Relaxed structures from a DFT study of an adatom of H on free-standing monolayer SnO

They can include metastable forms and reference structures, such as a clean host or a free molecule. Learned potentials proposed many of the starting structures, and made any amorphous part.

A slab (HO50Sn50, charge +2, net moment 1 μB), relaxed in r2SCAN+rVV10:
101
Lattice="18.7767 0 0 0 18.7767 0 0 0 18" pbc="T T F"
Sn 5.644 2.089 7.275
Sn 9.389 2.091 7.277
Sn 5.362 5.72 7.254
Sn 9.656 5.732 7.255
Sn 16.89 1.708 7.438
Sn 1.788 1.77 7.43
Sn 13.226 1.775 7.432
Sn 5.718 16.887 7.395
Sn 9.306 16.878 7.395
Sn 1.556 5.586 7.464
Sn 13.462 5.602 7.468
Sn 16.896 5.652 7.532
Sn 5.531 9.259 7.529
Sn 9.472 9.265 7.529
Sn 1.753 9.488 7.506
Sn 13.271 9.496 7.508
Sn 16.907 9.587 7.527
Sn 5.708 12.99 7.561
Sn 9.298 12.981 7.56
Sn 2.008 13.218 7.598
Sn 13.016 13.201 7.597
Sn 16.903 13.41 7.604
Sn 2.041 16.886 7.621
Sn 12.974 16.874 7.618
O 7.509 5.749 8.016
Sn 16.893 17.048 8.062
O 9.278 0.197 8.347
O 5.757 0.205 8.355
O 3.801 2.04 8.394
O 11.219 2.047 8.414
O 7.522 2.219 8.513
O 16.889 3.575 8.473
O 3.417 5.563 8.53
O 11.603 5.584 8.534
O 1.631 7.526 8.544
O 5.759 14.978 8.542
O 9.256 14.965 8.544
O 1.598 3.533 8.646
O 13.417 3.549 8.641
O 5.572 4.006 8.564
O 9.457 4.022 8.566
O 13.39 7.546 8.554
O 16.902 7.611 8.607
O 7.498 9.076 8.615
O 12.9 0.049 8.701
O 2.108 0.057 8.715
O 15.227 1.424 8.736
O 18.548 1.425 8.739
O 5.452 7.345 8.709
O 9.556 7.356 8.713
O 3.62 9.311 8.671
O 11.389 9.321 8.661
O 5.658 11.03 8.738
O 9.339 11.028 8.745
O 16.911 11.533 8.693
O 14.95 13.338 8.7
O 0.08 13.352 8.702
O 11.025 16.948 8.746
O 3.996 16.968 8.739
O 7.514 16.981 8.668
O 15.104 9.572 8.766
O 18.709 9.564 8.776
O 1.884 11.362 8.75
O 13.14 11.356 8.769
O 3.925 13.076 8.809
O 11.089 13.059 8.795
O 12.907 15.029 8.849
O 15.169 5.577 8.877
O 18.623 5.564 8.871
O 7.5 12.967 8.868
O 2.114 15.052 8.854
O 0.235 16.946 8.896
O 14.771 16.939 8.898
O 16.895 15.177 9.005
Sn 7.514 4.095 9.434
Sn 7.517 0.176 9.646
Sn 7.505 7.234 9.578
Sn 4.018 0.159 9.728
Sn 11.004 0.15 9.729
Sn 3.62 3.759 9.712
Sn 11.399 3.774 9.717
Sn 3.508 7.418 9.792
Sn 11.506 7.434 9.793
Sn 7.508 15.02 9.838
Sn 15.161 3.597 9.864
Sn 18.625 3.588 9.863
Sn 15.12 7.606 9.883
Sn 18.683 7.595 9.882
Sn 7.499 11.05 9.934
Sn 3.755 11.183 9.924
Sn 11.256 11.179 9.924
Sn 15.045 11.435 9.911
Sn 18.767 11.437 9.909
Sn 4.007 15.028 9.918
Sn 11.013 15.011 9.914
Sn 0.189 15.047 10.033
Sn 14.829 15.037 10.03
O 16.889 18.088 10.038
Sn 0.4 18.744 10.148
Sn 14.604 18.74 10.146
H 16.888 17.426 10.746

A slab (HO50Sn50, charge +1), relaxed in r2SCAN+rVV10:
101
Lattice="18.7767 0 0 0 18.7767 0 0 0 18" pbc="T T F"
Sn 5.679 2.112 7.298
Sn 9.352 2.117 7.3
Sn 5.709 16.882 7.338
Sn 9.327 16.884 7.34
Sn 16.901 1.715 7.423
Sn 1.844 1.786 7.419
Sn 13.184 1.794 7.423
Sn 5.509 5.723 7.436
Sn 9.511 5.724 7.436
Sn 1.642 5.576 7.474
Sn 13.389 5.578 7.476
Sn 16.905 5.638 7.493
Sn 5.537 9.262 7.523
Sn 9.484 9.257 7.521
Sn 1.757 9.479 7.502
Sn 13.273 9.472 7.5
Sn 16.906 9.554 7.511
Sn 5.692 12.971 7.494
Sn 9.339 12.967 7.494
Sn 1.959 13.218 7.567
Sn 13.067 13.209 7.565
Sn 16.9 13.409 7.595
Sn 2.021 16.88 7.586
Sn 13.004 16.884 7.588
Sn 16.897 17.07 8.036
O 5.735 0.153 8.327
O 9.298 0.157 8.327
O 3.81 2.013 8.422
O 11.218 2.024 8.427
O 16.904 3.58 8.447
O 7.509 5.768 8.418
O 7.514 2.126 8.538
O 1.653 7.519 8.538
O 13.379 7.518 8.544
O 5.752 14.955 8.48
O 9.284 14.953 8.478
O 1.629 3.539 8.635
O 13.4 3.547 8.642
O 5.587 3.945 8.648
O 3.467 5.57 8.602
O 11.557 5.574 8.596
O 16.907 7.582 8.583
O 7.51 9.172 8.576
O 7.519 16.947 8.577
O 2.11 0.041 8.678
O 12.915 0.049 8.678
O 15.238 1.445 8.72
O 18.564 1.441 8.718
O 9.436 3.951 8.653
O 11.442 9.347 8.68
O 3.582 9.355 8.688
O 5.626 11.065 8.72
O 9.4 11.059 8.719
O 1.84 11.382 8.727
O 13.188 11.37 8.725
O 16.904 11.504 8.652
O 3.885 13.087 8.72
O 11.145 13.078 8.721
O 14.987 13.345 8.711
O 0.037 13.353 8.71
O 3.972 16.927 8.679
O 11.058 16.93 8.687
O 15.166 5.56 8.819
O 18.646 5.557 8.818
O 5.439 7.432 8.787
O 9.579 7.431 8.791
O 15.106 9.535 8.759
O 18.705 9.538 8.764
O 7.516 12.957 8.752
O 2.072 15.045 8.824
O 12.954 15.04 8.815
O 0.227 16.96 8.876
O 14.79 16.962 8.882
O 16.896 15.206 8.983
Sn 7.516 0.143 9.608
Sn 4.025 0.125 9.696
Sn 11.005 0.13 9.7
Sn 3.674 3.742 9.749
Sn 7.511 3.933 9.746
Sn 7.518 15 9.746
Sn 15.161 3.598 9.832
Sn 18.647 3.593 9.829
Sn 11.352 3.751 9.752
Sn 7.51 7.423 9.818
Sn 3.521 7.456 9.824
Sn 11.503 7.455 9.823
Sn 3.998 15.012 9.85
Sn 11.033 15.007 9.85
Sn 15.117 7.564 9.854
Sn 18.694 7.563 9.854
Sn 7.514 11.062 9.869
Sn 3.739 11.213 9.89
Sn 11.288 11.203 9.887
Sn 15.056 11.414 9.887
Sn 18.749 11.419 9.889
Sn 0.174 15.061 10.014
Sn 14.846 15.057 10.014
O 16.898 18.118 10.009
Sn 0.415 18.756 10.116
Sn 14.609 18.76 10.118
H 16.9 17.442 10.702

A slab (HO50Sn50, charge +1), relaxed in r2SCAN+rVV10:
101
Lattice="18.7767 0 0 0 18.7767 0 0 0 18" pbc="T T F"
Sn 16.753 1.931 7.149
Sn 1.841 2.077 7.147
Sn 16.944 16.71 7.15
Sn 13.181 1.751 7.231
Sn 5.695 1.986 7.22
Sn 5.725 5.554 7.233
Sn 9.551 5.583 7.229
Sn 1.783 5.665 7.243
Sn 13.151 5.688 7.237
Sn 16.747 5.77 7.236
Sn 5.68 9.231 7.239
Sn 9.371 9.41 7.223
Sn 13.089 9.558 7.238
Sn 2.01 13.013 7.24
Sn 5.581 13.12 7.235
Sn 17.034 13.075 7.25
Sn 9.218 13.205 7.229
Sn 13.093 13.191 7.234
Sn 13.122 16.753 7.219
Sn 1.981 16.883 7.151
Sn 9.306 16.915 7.25
Sn 5.581 17.033 7.228
Sn 9.503 1.819 7.252
Sn 1.933 9.266 7.265
Sn 16.875 9.469 7.266
O 1.821 0.185 8.292
O 3.697 2.042 8.265
O 13.209 3.685 8.3
O 16.746 3.801 8.281
O 3.732 5.558 8.296
O 13.107 7.657 8.332
O 5.631 11.152 8.318
O 11.117 13.222 8.323
O 15.1 13.173 8.303
O 1.988 15.009 8.266
O 5.525 15.12 8.313
O 15.107 16.718 8.292
O 16.923 18.638 8.272
O 5.582 0.175 8.436
O 7.6 1.907 8.366
O 18.594 1.916 8.368
O 9.58 3.681 8.414
O 7.684 5.541 8.357
O 18.6 5.702 8.404
O 9.494 7.493 8.353
O 3.834 9.195 8.439
O 7.531 9.289 8.447
O 0.022 9.358 8.395
O 11.214 9.529 8.428
O 14.959 9.564 8.412
O 2.008 11.12 8.423
O 9.251 11.324 8.374
O 17.102 14.949 8.429
O 9.213 15.075 8.448
O 11.224 16.815 8.358
O 0.145 16.905 8.389
O 7.395 17.013 8.423
O 3.697 17.065 8.447
O 13.211 18.58 8.41
O 11.393 1.739 8.457
O 15.041 1.745 8.463
O 1.702 3.813 8.454
O 5.703 3.768 8.526
O 11.389 5.628 8.51
O 14.928 5.723 8.518
O 5.723 7.331 8.468
O 1.846 7.428 8.518
O 16.779 7.633 8.453
O 16.979 11.294 8.515
O 13.077 11.434 8.495
O 0.194 13.055 8.452
O 3.804 13.083 8.532
O 7.348 13.182 8.488
O 13.126 14.963 8.53
O 9.409 18.746 8.486
Sn 18.757 0.025 9.151
Sn 3.72 0.179 9.539
Sn 15.052 18.608 9.538
Sn 7.5 0.075 9.609
Sn 7.656 3.738 9.596
Sn 11.398 3.694 9.599
Sn 3.733 3.799 9.567
Sn 14.971 3.755 9.572
Sn 18.599 3.841 9.557
Sn 3.802 7.367 9.609
Sn 7.624 7.412 9.583
Sn 18.698 7.538 9.623
Sn 11.296 7.587 9.583
Sn 14.918 7.656 9.609
Sn 3.844 11.127 9.608
Sn 0.11 11.191 9.627
Sn 7.442 11.229 9.584
Sn 11.149 11.381 9.583
Sn 15.011 11.373 9.61
Sn 0.171 14.946 9.566
Sn 15.084 14.946 9.571
Sn 11.158 15.003 9.594
Sn 3.764 15.053 9.571
Sn 7.364 15.089 9.597
Sn 11.308 18.657 9.609
H 18.748 0.035 10.853

A slab (HO50Sn50, charge +1), relaxed in r2SCAN+rVV10:
101
Lattice="18.7767 0 0 0 18.7767 0 0 0 18" pbc="T T F"
Sn 5.673 1.986 6.838
Sn 9.365 1.98 6.839
Sn 5.666 16.805 6.836
Sn 9.353 16.795 6.836
Sn 1.819 1.841 7.039
Sn 13.202 1.832 7.042
Sn 5.583 5.699 7.02
Sn 9.451 5.707 7.021
Sn 5.574 13.071 7.017
Sn 9.433 13.071 7.017
Sn 1.823 16.947 7.037
Sn 13.199 16.931 7.035
Sn 16.893 1.801 7.121
Sn 1.762 5.552 7.117
Sn 13.258 5.563 7.118
Sn 16.893 5.669 7.133
Sn 1.82 9.38 7.101
Sn 5.531 9.38 7.116
Sn 9.487 9.389 7.116
Sn 13.206 9.397 7.101
Sn 16.909 13.108 7.126
Sn 1.773 13.22 7.113
Sn 13.256 13.219 7.113
Sn 16.902 16.967 7.11
Sn 16.904 9.391 7.168
O 5.684 0.011 7.874
O 9.346 18.774 7.871
O 3.81 1.944 8.015
O 11.216 1.933 8.031
O 11.209 16.829 8.018
O 3.814 16.851 8.024
O 2.034 0.006 8.144
O 7.522 1.938 8.055
O 16.888 3.66 8.103
O 5.67 3.822 8.132
O 9.37 3.825 8.125
O 7.518 5.741 8.123
O 7.501 13.033 8.125
O 5.66 14.959 8.115
O 9.349 14.952 8.124
O 16.908 15.114 8.098
O 7.508 16.847 8.055
O 12.984 18.766 8.138
O 3.651 5.537 8.217
O 11.379 5.551 8.227
O 1.806 7.439 8.223
O 13.217 7.459 8.218
O 7.507 9.384 8.189
O 1.813 11.325 8.212
O 13.215 11.335 8.226
O 3.653 13.233 8.225
O 11.364 13.231 8.211
O 1.725 3.588 8.332
O 13.292 3.589 8.324
O 5.53 7.506 8.298
O 9.496 7.518 8.298
O 16.898 7.532 8.35
O 0.017 9.385 8.347
O 3.632 9.378 8.338
O 11.388 9.396 8.332
O 15.014 9.398 8.342
O 5.524 11.255 8.292
O 9.484 11.262 8.296
O 16.91 11.252 8.348
O 1.738 15.195 8.323
O 13.29 15.181 8.327
O 15.192 1.582 8.38
O 18.593 1.59 8.379
O 15.089 5.578 8.392
O 18.698 5.57 8.383
O 15.1 13.203 8.374
O 18.717 13.205 8.381
O 15.2 17.182 8.369
O 18.602 17.191 8.369
Sn 7.515 0.004 9.132
Sn 3.929 0.008 9.189
Sn 11.095 18.769 9.19
Sn 3.79 3.684 9.345
Sn 11.239 3.687 9.347
Sn 7.521 3.794 9.288
Sn 7.503 14.985 9.285
Sn 3.791 15.096 9.342
Sn 11.227 15.085 9.341
Sn 3.659 7.453 9.443
Sn 7.513 7.514 9.393
Sn 11.366 7.47 9.443
Sn 3.659 11.309 9.441
Sn 7.505 11.257 9.392
Sn 11.358 11.319 9.44
Sn 15.1 3.648 9.479
Sn 18.687 3.646 9.478
Sn 0.002 7.495 9.508
Sn 15.019 7.508 9.508
Sn 0.012 11.279 9.504
Sn 15.025 11.285 9.505
Sn 15.109 15.127 9.472
Sn 18.7 15.133 9.473
Sn 0.285 0.001 9.739
Sn 14.734 18.767 9.739
O 16.897 18.768 10.199
H 16.897 18.768 11.164

A slab (HO50Sn50, net moment 1 μB), relaxed in r2SCAN+rVV10:
101
Lattice="18.7767 0 0 0 18.7767 0 0 0 18" pbc="T T F"
Sn 5.685 2.021 6.922
Sn 9.339 2.02 6.924
Sn 5.696 16.786 6.923
Sn 9.328 16.786 6.924
Sn 1.85 1.833 7.104
Sn 13.173 1.834 7.107
Sn 5.561 5.763 7.084
Sn 9.462 5.763 7.085
Sn 5.582 13.007 7.088
Sn 9.441 13.007 7.089
Sn 1.871 16.936 7.109
Sn 13.151 16.936 7.111
Sn 16.899 1.641 7.157
Sn 1.74 5.543 7.169
Sn 13.283 5.544 7.171
Sn 16.9 5.491 7.198
Sn 1.741 9.396 7.154
Sn 5.509 9.375 7.172
Sn 9.513 9.375 7.173
Sn 13.282 9.396 7.155
Sn 16.9 9.408 7.182
Sn 1.777 13.238 7.169
Sn 13.246 13.238 7.17
Sn 16.9 13.305 7.196
Sn 16.899 17.106 7.166
O 5.734 0.02 7.918
O 9.29 0.02 7.919
O 3.872 1.953 8.122
O 11.151 1.953 8.125
O 3.896 16.842 8.137
O 11.127 16.842 8.139
O 2.118 -0.001 8.217
O 12.904 -0.001 8.219
O 7.512 2 8.168
O 5.664 3.898 8.183
O 9.359 3.899 8.184
O 7.511 5.815 8.16
O 7.511 9.368 8.213
O 7.511 12.955 8.195
O 5.687 14.894 8.159
O 9.336 14.894 8.16
O 7.512 16.817 8.18
O 16.9 3.564 8.327
O 3.632 5.604 8.274
O 11.391 5.604 8.276
O 1.73 7.459 8.265
O 13.293 7.459 8.267
O 16.9 7.46 8.286
O 3.571 9.384 8.346
O 11.452 9.384 8.347
O 1.755 11.333 8.275
O 13.268 11.332 8.276
O 16.9 11.354 8.297
O 3.676 13.167 8.283
O 11.347 13.167 8.284
O 15.076 1.597 8.401
O 18.723 1.597 8.4
O 1.79 3.606 8.36
O 13.232 3.607 8.363
O 15.089 5.505 8.447
O 18.71 5.505 8.445
O 5.504 7.55 8.394
O 9.519 7.551 8.395
O 15.088 9.407 8.418
O 18.712 9.407 8.418
O 5.52 11.198 8.386
O 9.503 11.198 8.387
O 15.066 13.286 8.421
O 18.734 13.286 8.42
O 1.836 15.161 8.369
O 13.187 15.161 8.371
O 16.899 15.204 8.364
O 15.05 17.147 8.392
O 18.75 17.147 8.391
Sn 7.511 0.021 9.209
Sn 3.988 0.011 9.266
Sn 11.035 0.011 9.268
Sn 7.511 3.87 9.348
Sn 7.511 14.926 9.347
Sn 3.785 3.726 9.401
Sn 11.237 3.727 9.403
Sn 3.819 15.055 9.403
Sn 11.203 15.055 9.405
Sn 18.72 3.58 9.55
Sn 3.598 7.484 9.488
Sn 7.511 7.548 9.455
Sn 11.425 7.485 9.49
Sn 15.089 7.466 9.526
Sn 18.711 7.465 9.525
Sn 7.511 11.198 9.459
Sn 3.619 11.284 9.491
Sn 11.403 11.284 9.492
Sn 15.078 11.339 9.525
Sn 18.722 11.339 9.524
Sn 15.08 3.58 9.551
Sn 15.056 15.187 9.554
Sn 18.744 15.187 9.553
Sn 0.334 18.764 9.751
Sn 14.689 18.764 9.753
O 16.9 18.726 10.112
H 16.901 18.694 11.078

A slab (HO50Sn50, net moment 1 μB), relaxed in r2SCAN+rVV10:
101
Lattice="18.7767 0 0 0 18.7767 0 0 0 18" pbc="T T F"
Sn 2.028 5.677 6.924
Sn 16.794 5.698 6.925
Sn 2.029 9.34 6.924
Sn 16.795 9.322 6.925
Sn 1.826 1.839 7.107
Sn 16.928 1.88 7.112
Sn 5.756 5.549 7.087
Sn 13 5.59 7.091
Sn 13 9.431 7.091
Sn 5.755 9.468 7.087
Sn 16.929 13.139 7.112
Sn 1.828 13.179 7.106
Sn 5.542 1.722 7.175
Sn 9.4 1.738 7.16
Sn 13.236 1.791 7.173
Sn 9.361 5.508 7.176
Sn 9.36 9.511 7.176
Sn 13.235 13.227 7.173
Sn 5.542 13.297 7.175
Sn 9.398 13.28 7.159
Sn 1.625 16.898 7.159
Sn 5.495 16.899 7.206
Sn 9.42 16.898 7.189
Sn 13.308 16.897 7.2
Sn 17.088 16.897 7.172
O 0.033 5.73 7.92
O 0.034 9.288 7.92
O 1.957 3.859 8.12
O 16.846 3.904 8.145
O 5.807 7.508 8.149
O 14.897 9.325 8.149
O 16.848 11.114 8.146
O 1.958 11.159 8.118
O 18.771 2.116 8.219
O 3.9 5.651 8.196
O 14.897 5.695 8.15
O 2.013 7.508 8.163
O 9.347 7.509 8.217
O 12.949 7.51 8.211
O 16.83 7.51 8.184
O 3.9 9.366 8.197
O 18.773 12.903 8.219
O 7.462 1.718 8.268
O 11.335 1.763 8.285
O 5.598 3.611 8.277
O 9.377 3.57 8.35
O 13.16 3.693 8.289
O 13.16 11.327 8.29
O 5.597 11.406 8.275
O 9.374 11.449 8.35
O 7.46 13.3 8.269
O 11.333 13.255 8.283
O 3.557 16.899 8.318
O 7.471 16.898 8.288
O 11.366 16.897 8.308
O 3.599 1.77 8.362
O 15.153 1.853 8.376
O 7.535 5.495 8.401
O 11.183 5.526 8.385
O 7.534 9.523 8.401
O 11.182 9.494 8.385
O 3.6 13.249 8.362
O 15.154 13.165 8.374
O 17.129 15.035 8.388
O 1.58 15.086 8.409
O 9.418 15.085 8.425
O 13.289 15.052 8.415
O 15.197 16.897 8.383
O 1.579 18.711 8.409
O 9.419 18.71 8.425
O 13.289 18.741 8.414
O 17.128 18.76 8.388
O 5.507 15.097 8.461
O 5.508 18.7 8.462
Sn 0.033 7.509 9.209
Sn 0.015 3.986 9.269
Sn 14.931 7.51 9.348
Sn 0.017 11.033 9.269
Sn 3.724 3.77 9.405
Sn 15.053 3.833 9.407
Sn 3.873 7.508 9.35
Sn 3.724 11.248 9.404
Sn 15.053 11.186 9.406
Sn 7.478 3.587 9.492
Sn 11.278 3.628 9.496
Sn 7.532 7.509 9.456
Sn 11.183 7.51 9.464
Sn 7.476 11.431 9.492
Sn 11.277 11.391 9.496
Sn 7.472 15.091 9.532
Sn 11.347 15.07 9.529
Sn 7.474 18.705 9.532
Sn 11.348 18.724 9.529
Sn 15.18 15.041 9.558
Sn 3.572 15.088 9.554
Sn 3.571 18.709 9.554
Sn 15.18 18.752 9.558
Sn 18.747 0.332 9.755
Sn 18.748 14.687 9.754
O 18.67 16.898 10.112
H 18.606 16.897 11.076

A slab (HO50Sn50, net moment 1 μB), relaxed in r2SCAN+rVV10:
101
Lattice="18.7767 0 0 0 18.7767 0 0 0 18" pbc="T T F"
Sn 2.038 1.873 7.144
Sn 16.744 1.879 7.149
Sn 5.834 1.849 7.244
Sn 12.948 1.864 7.247
Sn 1.933 5.486 7.164
Sn 16.86 5.487 7.165
Sn 5.708 5.687 7.205
Sn 13.07 5.689 7.208
Sn 9.384 5.796 7.232
Sn 1.793 9.296 7.189
Sn 16.995 9.289 7.188
Sn 5.497 9.431 7.201
Sn 13.281 9.417 7.2
Sn 9.387 9.515 7.211
Sn 5.475 13.138 7.223
Sn 9.394 13.059 7.229
Sn 13.308 13.126 7.218
Sn 1.79 13.226 7.189
Sn 16.984 13.219 7.186
Sn 5.693 16.848 7.243
Sn 13.092 16.855 7.242
Sn 1.914 17.067 7.188
Sn 16.856 17.072 7.188
Sn 9.391 1.871 7.263
Sn 9.398 16.711 7.256
O 0.005 1.958 7.969
O 1.76 11.26 8.244
O 17.021 11.25 8.242
O 5.804 3.791 8.34
O 9.385 3.87 8.316
O 0.01 5.401 8.265
O 3.834 5.579 8.344
O 14.953 5.581 8.337
O 1.844 7.335 8.317
O 16.949 7.331 8.322
O 7.414 9.512 8.291
O 11.36 9.503 8.287
O 7.396 13.066 8.292
O 11.393 13.058 8.293
O 1.825 15.207 8.305
O 16.941 15.203 8.293
O 18.77 17.144 8.272
O 9.395 18.645 8.313
O 3.991 1.846 8.375
O 14.792 1.86 8.38
O 2.024 3.636 8.408
O 16.768 3.642 8.416
O 12.975 3.803 8.353
O 7.55 5.794 8.442
O 11.217 5.796 8.437
O 5.586 7.582 8.386
O 13.191 7.575 8.397
O 9.383 7.723 8.425
O 3.594 9.342 8.404
O 15.189 9.328 8.396
O 5.422 11.28 8.413
O 13.359 11.263 8.409
O 3.57 13.198 8.435
O 15.207 13.184 8.437
O 5.544 14.98 8.435
O 13.242 14.975 8.42
O 3.793 16.993 8.372
O 14.981 16.999 8.382
O 5.816 18.709 8.401
O 12.967 18.723 8.396
O 1.944 0.138 8.508
O 16.831 0.143 8.512
O 0.007 9.258 8.477
O 9.391 11.293 8.525
O 18.773 13.255 8.451
O 9.399 14.804 8.495
O 7.561 16.717 8.452
O 11.233 16.721 8.459
O 7.637 1.865 8.553
O 11.143 1.875 8.554
Sn 0.008 3.583 9.45
Sn 0.004 0.161 9.464
Sn 3.9 3.725 9.54
Sn 14.886 3.735 9.544
Sn 0.009 7.304 9.519
Sn 15.082 7.447 9.535
Sn 3.705 7.451 9.535
Sn 15.212 11.249 9.543
Sn 0.001 11.262 9.525
Sn 3.568 11.262 9.547
Sn 18.77 15.217 9.522
Sn 3.895 0.033 9.589
Sn 14.883 0.043 9.593
Sn 7.588 3.844 9.585
Sn 11.184 3.851 9.588
Sn 7.476 7.668 9.558
Sn 11.294 7.666 9.559
Sn 7.4 11.283 9.552
Sn 11.383 11.275 9.55
Sn 7.469 14.871 9.592
Sn 11.325 14.867 9.59
Sn 3.663 15.094 9.56
Sn 15.114 15.088 9.555
Sn 7.611 18.673 9.605
Sn 11.176 18.68 9.606
H 0.068 17.74 10.856

A slab (HO50Sn50, charge +1), relaxed in HSE06:
101
Lattice="18.8887 0 0 0 18.8887 0 0 0 18" pbc="T T F"
Sn 5.709 1.99 6.82
Sn 9.417 1.985 6.821
Sn 5.7 16.908 6.82
Sn 9.406 16.897 6.821
Sn 13.269 1.845 7.021
Sn 1.841 1.856 7.017
Sn 5.622 5.735 6.991
Sn 9.501 5.742 6.992
Sn 5.609 13.149 6.992
Sn 9.485 13.149 6.992
Sn 1.842 17.046 7.018
Sn 13.268 17.029 7.018
Sn 16.992 1.833 7.096
Sn 1.773 5.588 7.094
Sn 13.335 5.6 7.095
Sn 16.992 5.707 7.117
Sn 1.83 9.435 7.081
Sn 5.557 9.438 7.087
Sn 9.549 9.448 7.087
Sn 13.283 9.454 7.081
Sn 17.009 13.181 7.119
Sn 1.78 13.293 7.094
Sn 13.336 13.294 7.095
Sn 17.001 17.052 7.094
Sn 17.004 9.446 7.156
O 5.709 0.009 7.856
O 9.408 18.883 7.854
O 7.566 1.94 8.029
O 3.838 1.967 7.985
O 11.276 1.955 8.001
O 3.838 16.94 7.996
O 11.272 16.917 7.991
O 7.551 16.951 8.032
O 2.063 0.009 8.095
O 16.987 3.689 8.076
O 5.716 3.849 8.091
O 9.413 3.853 8.084
O 7.563 5.788 8.089
O 7.551 9.442 8.142
O 7.544 13.099 8.091
O 5.701 15.041 8.081
O 9.394 15.035 8.091
O 17.008 15.198 8.077
O 13.043 18.879 8.09
O 3.675 5.565 8.174
O 11.443 5.579 8.186
O 1.82 7.479 8.193
O 13.29 7.501 8.187
O 1.825 11.392 8.182
O 13.29 11.405 8.197
O 3.671 13.316 8.187
O 11.432 13.315 8.174
O 1.731 3.609 8.303
O 13.374 3.609 8.296
O 5.558 7.555 8.257
O 9.557 7.567 8.258
O 16.996 7.581 8.331
O 0.022 9.438 8.317
O 3.649 9.433 8.308
O 11.459 9.453 8.303
O 15.096 9.453 8.313
O 5.549 11.32 8.254
O 9.546 11.328 8.259
O 17.01 11.309 8.335
O 1.741 15.286 8.296
O 13.376 15.271 8.302
O 15.301 17.287 8.348
O 18.702 17.298 8.347
O 15.295 1.588 8.353
O 18.689 1.597 8.353
O 15.176 5.617 8.361
O 18.809 5.609 8.351
O 15.191 13.275 8.352
O 18.828 13.277 8.359
Sn 7.559 0.002 9.101
Sn 3.942 0.008 9.151
Sn 7.566 3.819 9.244
Sn 7.546 15.07 9.244
Sn 11.17 18.881 9.153
Sn 3.821 3.715 9.298
Sn 11.297 3.717 9.301
Sn 7.557 7.566 9.342
Sn 7.548 11.319 9.342
Sn 3.816 15.178 9.299
Sn 11.289 15.167 9.299
Sn 15.184 3.676 9.44
Sn 18.802 3.673 9.439
Sn 3.684 7.498 9.397
Sn 11.43 7.516 9.398
Sn 3.681 11.374 9.397
Sn 11.423 11.386 9.397
Sn 15.194 15.211 9.438
Sn 18.817 15.217 9.438
Sn 0.005 7.539 9.47
Sn 15.102 7.552 9.47
Sn 0.015 11.34 9.471
Sn 15.109 11.347 9.471
Sn 0.257 0.003 9.705
Sn 14.849 18.881 9.707
O 16.997 18.875 10.219
H 16.998 18.867 11.18

A slab (HO50Sn50, charge -1), relaxed in r2SCAN+rVV10:
101
Lattice="18.7767 0 0 0 18.7767 0 0 0 18" pbc="T T F"
Sn 16.705 16.702 7.186
Sn 16.9 1.804 7.315
Sn 9.528 2.008 7.333
Sn 13.303 1.996 7.31
Sn 9.34 5.585 7.334
Sn 13.262 5.781 7.309
Sn 9.214 9.217 7.323
Sn 5.59 9.339 7.335
Sn 13.091 9.343 7.328
Sn 2.014 9.525 7.333
Sn 17.031 9.516 7.343
Sn 12.957 12.955 7.312
Sn 9.342 13.095 7.327
Sn 16.853 13.102 7.321
Sn 1.999 13.3 7.312
Sn 5.779 13.266 7.31
Sn 1.799 16.9 7.318
Sn 13.109 16.85 7.32
Sn 9.519 17.031 7.342
Sn 5.578 1.852 7.378
Sn 5.454 5.449 7.386
Sn 1.854 5.578 7.377
Sn 17.047 5.765 7.35
Sn 5.759 17.049 7.35
Sn 1.694 1.696 7.455
O 18.618 16.535 8.073
O 16.533 18.62 8.062
O 13.23 0.067 8.382
O 7.592 1.963 8.397
O 16.976 3.899 8.448
O 7.369 5.478 8.448
O 11.317 5.712 8.38
O 5.484 7.365 8.446
O 1.969 7.59 8.398
O 11.102 9.231 8.409
O 15.074 9.45 8.385
O 9.228 11.107 8.407
O 5.714 11.319 8.378
O 14.844 12.952 8.377
O 0.071 13.224 8.383
O 12.957 14.843 8.377
O 9.451 15.077 8.386
O 3.892 16.978 8.448
O 9.576 0.182 8.505
O 3.608 1.723 8.505
O 11.458 2.051 8.491
O 1.722 3.61 8.505
O 13.304 3.949 8.459
O 15.168 5.842 8.468
O 17.077 7.696 8.539
O 0.185 9.573 8.502
O 2.057 11.453 8.491
O 3.95 13.304 8.464
O 5.837 15.173 8.47
O 7.695 17.078 8.533
O 5.733 0.099 8.626
O 15.11 2.006 8.558
O 9.467 3.823 8.607
O 3.607 5.489 8.649
O 0.1 5.737 8.624
O 9.233 7.359 8.579
O 13.183 7.589 8.608
O 7.36 9.235 8.584
O 3.83 9.463 8.608
O 12.975 11.095 8.589
O 16.962 11.33 8.61
O 11.095 12.977 8.588
O 7.587 13.189 8.608
O 16.696 14.819 8.589
O 2.004 15.108 8.558
O 14.828 16.692 8.588
O 11.335 16.96 8.607
O 18.57 1.757 8.715
O 5.492 3.603 8.651
O 1.753 18.574 8.716
Sn 15.15 3.89 9.647
Sn 18.699 15.08 9.571
Sn 3.887 15.152 9.649
Sn 15.086 18.698 9.568
Sn 7.659 0.145 9.683
Sn 11.44 0.128 9.662
Sn 7.491 3.706 9.693
Sn 18.716 3.761 9.747
Sn 11.417 3.887 9.652
Sn 7.352 7.349 9.684
Sn 3.712 7.488 9.693
Sn 11.217 7.466 9.664
Sn 15.133 7.642 9.668
Sn 0.148 7.659 9.684
Sn 11.086 11.089 9.669
Sn 7.466 11.221 9.665
Sn 14.972 11.223 9.658
Sn 0.132 11.434 9.662
Sn 3.891 11.414 9.653
Sn 14.837 14.833 9.656
Sn 11.226 14.972 9.657
Sn 7.641 15.137 9.668
Sn 3.758 18.718 9.748
Sn 3.575 3.574 9.762
Sn 0.198 0.203 10.145
H 1.415 1.419 10.814
